Cs2RuI6 (Fm-3m)

Cs2RuI6 was derived from Rb2RuI6 (Fm-3m; itself a constructed crystal) by replacing Rb by Cs.

How was it computed?
r2SCAN: meta-GGA DFT (VASP), gave the structure
PBEsol: plane-wave DFT (GPAW), relaxed for itself
MACE-MPA-0: machine-learned potential, relaxed for itself

Computing times, on virtual CPUs of a shared Intel Xeon server
Method | k-points | One run
r2SCAN (VASP) | 5×5×5 | not given
r2SCAN (GPAW) | 5×5×5 | 12 min on 8 CPUs
PBEsol (GPAW) | 5×5×5 | 2.5 min on 4 CPUs
SCAN+rVV10 (VASP) | 5×5×5 | not given
MS2 (VASP) | 5×5×5 | not given
MACE-MPA-0 | n/a | under 1 s on 1 CPU
PBEsol+DMFT (w2dynamics) | 6×6×6 | not given
One run is the wall time to compute the 9-atom cell from scratch, at fixed geometry with those k-points, plus any analysis of its bands, orbitals and charges, which differs between methods. DMFT's k-points and times are for primitive cells, which can have fewer atoms, and one run covers its bands and all the iterations of its loop.

r2SCAN tends to overstate a metal's moments. r2SCAN often misses the gap of magnetic compounds like this one. The formation energy's elemental references include the I2 molecule. The spins were started parallel, and another order may lie lower. A review of the runs doubts the spin moment per atom from PBEsol (GPAW), as the smearing may have much effect on the result.

Where are the atoms?
The crystal is cubic (Fm-3m). Its primitive cell in POSCAR format:
Cs2RuI6
1.0
0 5.7544 5.7544
5.7544 0 5.7544
5.7544 5.7544 0
Cs Ru I
2 1 6
Direct
0.25 0.25 0.25
0.75 0.75 0.75
0 0 0
0.7639 0.2361 0.2361
0.2361 0.7639 0.7639
0.2361 0.7639 0.2361
0.7639 0.2361 0.7639
0.2361 0.2361 0.7639
0.7639 0.7639 0.2361

What does the calculation predict?
Formation energy (eV/atom): r2SCAN gives −1.042, PBEsol gives −0.944, MACE-MPA-0 gives −0.917
Spin moment per atom (μB): r2SCAN gives 0.22, PBEsol gives 0.22
Volume per atom (Å³): r2SCAN gives 42.34, PBEsol gives 38.84, MACE-MPA-0 gives 44.47
Bulk modulus (GPa): MACE-MPA-0 gives 8

It has no band gap in r2SCAN, and the states at the Fermi level are mainly Ru d and I p. The hybrid HSE06 in the program VASP has no result, as it failed a test of convergence. Dynamical mean-field theory (PBEsol+DMFT in w2dynamics; U = 4.8 eV and J = 0.62 eV on Ru d; a static U of 3 eV on I p) describes the paramagnet at 600 K. Such results depend on U and J, and a gap is typically 0.6 eV off. The paramagnet is an insulator, whose states are 42% Ru d just below the gap and 80% just above. It has a gap of about 0.4 eV and unscreened d moments of up to 1.8 μB.

What is known of its stability?
At 0 K, MACE-MPA-0 finds no imaginary vibration in a supercell of 72 atoms.